Relaxed surfaces of Ca4Ir6O19 (I23)

Miller indices refer to the conventional cell with roughly a = 9.2 Å. A slab's termination, or an adsorbate's site, needn't be the most stable one. Unless it was free, the lattice is the bulk crystal's, which may come from another functional.

A (100) slab with Cl added as an adsorbate (8 Ca, 1 Cl, 12 Ir and 38 O atoms, net moment 0.6 μB), relaxed in r2SCAN with the first 37 atoms held:
59
Lattice="9.0746 0 0 0 9.0746 0 0 0 24.7521" pbc="T T F"
O 0.116 2.985 6.293
O 8.959 6.089 6.293
Ir 0 4.537 7.157
O 7.149 4.507 7.26
O 1.925 4.567 7.26
O 4.537 4.537 7.522
Ca 1.242 1.539 7.916
Ca 7.833 7.535 7.916
O 3.215 0.041 8.685
O 5.86 9.034 8.685
O 3.029 2.633 8.813
O 0.007 3.283 8.8
Ir 6.017 4.487 8.75
Ir 3.058 4.588 8.75
O 9.068 5.792 8.8
O 6.046 6.442 8.813
Ir 4.578 1.473 8.944
O 6.148 2.568 8.901
O 2.927 6.507 8.901
Ir 4.496 7.602 8.944
O 0 0 8.963
O 4.537 4.537 10.095
Ca 7.711 1.246 10.29
Ir 0 4.537 10.272
Ca 1.364 7.829 10.29
O 1.918 4.52 10.353
O 7.157 4.555 10.353
O 4.511 1.562 10.811
O 4.564 7.513 10.811
O 9.048 2.975 11.439
O 0.027 6.099 11.439
O 6.455 0.018 11.896
O 2.62 9.057 11.896
Ir 4.537 0 11.978
Ca 3.173 3.292 11.959
Ca 5.901 5.783 11.959
O 0 0 12.154
Ir 0.038 3.072 13.292
O 1.393 4.519 13.317
O 4.532 4.543 13.301
O 1.549 7.17 13.268
O 1.574 1.939 13.361
Ir 0.01 5.978 13.365
O 7.531 7.098 13.361
Ir 1.498 0.021 13.476
O 4.549 1.257 13.456
O 7.588 1.898 13.499
O 7.742 4.48 13.492
O 4.531 7.811 13.457
Ir 7.599 9.007 13.482
Ca 5.784 3.03 14.353
Ca 3.178 6.031 14.372
O 0.014 9.034 14.68
O 2.648 0.007 14.929
O 6.438 9.033 14.934
Ir 4.546 9.052 15.105
Cl 0.368 5.882 15.698
O 4.663 1.517 15.984
O 4.422 7.526 15.994

A (100) slab with Cl added as an adsorbate (8 Ca, 1 Cl, 12 Ir and 38 O atoms, net moment 0.2 μB), relaxed in r2SCAN with the first 37 atoms held:
59
Lattice="9.0746 0 0 0 9.0746 0 0 0 24.7521" pbc="T T F"
O 0.116 2.985 6.293
O 8.959 6.089 6.293
Ir 0 4.537 7.157
O 7.149 4.507 7.26
O 1.925 4.567 7.26
O 4.537 4.537 7.522
Ca 1.242 1.539 7.916
Ca 7.833 7.535 7.916
O 3.215 0.041 8.685
O 5.86 9.034 8.685
O 3.029 2.633 8.813
O 0.007 3.283 8.8
Ir 6.017 4.487 8.75
Ir 3.058 4.588 8.75
O 9.068 5.792 8.8
O 6.046 6.442 8.813
Ir 4.578 1.473 8.944
O 6.148 2.568 8.901
O 2.927 6.507 8.901
Ir 4.496 7.602 8.944
O 0 0 8.963
O 4.537 4.537 10.095
Ca 7.711 1.246 10.29
Ir 0 4.537 10.272
Ca 1.364 7.829 10.29
O 1.918 4.52 10.353
O 7.157 4.555 10.353
O 4.511 1.562 10.811
O 4.564 7.513 10.811
O 9.048 2.975 11.439
O 0.027 6.099 11.439
O 6.455 0.018 11.896
O 2.62 9.057 11.896
Ir 4.537 0 11.978
Ca 3.173 3.292 11.959
Ca 5.901 5.783 11.959
O 0 0 12.154
O 7.599 4.519 13.234
O 7.557 1.894 13.337
O 4.536 4.537 13.295
Ir 9.038 5.922 13.32
O 1.483 1.975 13.42
Ir 9.054 3.158 13.378
O 1.413 4.599 13.419
O 7.557 7.116 13.418
Ir 1.467 0.062 13.475
O 4.542 1.269 13.454
O 1.468 7.181 13.471
O 4.534 7.815 13.452
Ir 7.589 9.04 13.473
Ca 3.271 6.057 14.328
Ca 5.892 3.062 14.362
O 9.063 0.032 14.69
O 2.646 0.036 14.919
O 6.417 9.05 14.916
Ir 4.531 0.022 15.104
Cl 8.738 3.45 15.705
O 4.657 1.544 15.997
O 4.408 7.559 15.984

A (100) slab (8 Ca, 12 Ir and 38 O atoms), relaxed in r2SCAN with the first 37 atoms held:
58
Lattice="9.0746 0 0 0 9.0746 0 0 0 24.7521" pbc="T T F"
O 0.116 2.985 6.293
O 8.959 6.089 6.293
Ir 0 4.537 7.157
O 7.149 4.507 7.26
O 1.925 4.567 7.26
O 4.537 4.537 7.522
Ca 1.242 1.539 7.916
Ca 7.833 7.535 7.916
O 3.215 0.041 8.685
O 5.86 9.034 8.685
O 3.029 2.633 8.813
O 0.007 3.283 8.8
Ir 6.017 4.487 8.75
Ir 3.058 4.588 8.75
O 9.068 5.792 8.8
O 6.046 6.442 8.813
Ir 4.578 1.473 8.944
O 6.148 2.568 8.901
O 2.927 6.507 8.901
Ir 4.496 7.602 8.944
O 0 0 8.963
O 4.537 4.537 10.095
Ca 7.711 1.246 10.29
Ir 0 4.537 10.272
Ca 1.364 7.829 10.29
O 1.918 4.52 10.353
O 7.157 4.555 10.353
O 4.511 1.562 10.811
O 4.564 7.513 10.811
O 9.048 2.975 11.439
O 0.027 6.099 11.439
O 6.455 0.018 11.896
O 2.62 9.057 11.896
Ir 4.537 0 11.978
Ca 3.173 3.292 11.959
Ca 5.901 5.783 11.959
O 0 0 12.154
O 1.61 1.97 13.346
Ir 0.041 3.065 13.305
O 4.537 4.537 13.287
Ir 9.034 6.012 13.305
O 7.465 7.107 13.348
O 4.544 1.254 13.449
O 7.565 1.906 13.434
O 1.509 7.17 13.434
O 4.53 7.82 13.449
Ir 1.479 0.052 13.501
Ir 7.596 9.026 13.502
O 7.753 4.498 13.564
O 1.321 4.579 13.566
Ca 5.777 2.996 14.334
Ca 3.296 6.077 14.334
O 0.001 0.003 14.73
O 2.611 0.032 14.992
O 6.465 9.046 14.994
Ir 4.538 -0.001 15.092
O 4.652 1.552 15.955
O 4.421 7.521 15.955
